Relaxed surfaces of BiRhPd5Mg5 (P4/nmm)

Miller indices refer to the conventional cell with roughly a = 4.5 Å, c = 19.0 Å. A slab's termination, or an adsorbate's site, needn't be the most stable one. Unless it was free, the lattice is the bulk crystal's, which may come from another functional.

A (001) slab (2 Bi, 10 Mg, 10 Pd and 2 Rh atoms), relaxed in r2SCAN:
24
Lattice="4.5453 0 0 0 4.5453 0 0 0 33.5357" pbc="T T F"
Bi 2.273 2.273 7.535
Pd 2.273 0 9.101
Rh 0 2.273 9.064
Mg 0 0 10.494
Mg 2.273 2.273 10.648
Pd 0 2.273 12.143
Pd 2.273 0 12.158
Mg 0 0 13.663
Mg 2.273 2.273 13.701
Pd 2.273 0 15.231
Pd 0 2.273 15.227
Mg 0 0 16.757
Mg 2.273 2.273 16.779
Pd 2.273 0 18.309
Pd 0 2.273 18.304
Mg 0 0 19.834
Mg 2.273 2.273 19.873
Pd 2.273 0 21.393
Pd 0 2.273 21.377
Mg 0 0 22.888
Mg 2.273 2.273 23.041
Pd 0 2.273 24.434
Rh 2.273 0 24.472
Bi 0 0 26.001

A (001) slab (2 Bi, 10 Mg, 10 Pd and 2 Rh atoms), relaxed in r2SCAN with the first 12 atoms held:
24
Lattice="4.5453 0 0 0 4.5453 0 0 0 31.6494" pbc="T T F"
Pd 2.273 0 12.195
Pd 0 2.273 12.185
Mg 0 0 13.71
Mg 2.273 2.273 13.71
Pd 2.273 0 15.239
Pd 0 2.273 15.248
Mg 0 0 16.768
Mg 2.273 2.273 16.768
Pd 2.273 0 18.288
Pd 0 2.273 18.297
Mg 0 0 19.825
Mg 2.273 2.273 19.825
Bi 0 0 7.324
Bi 2.273 2.273 7.324
Rh 0 2.273 9.029
Pd 2.273 0 9.119
Mg 0 0 10.623
Mg 2.273 2.273 10.623
Pd 2.273 0 21.328
Pd 0 2.273 21.321
Mg 0 0 22.922
Mg 2.273 2.273 22.922
Rh 2.273 0 24.14
Pd 0 2.273 24.216
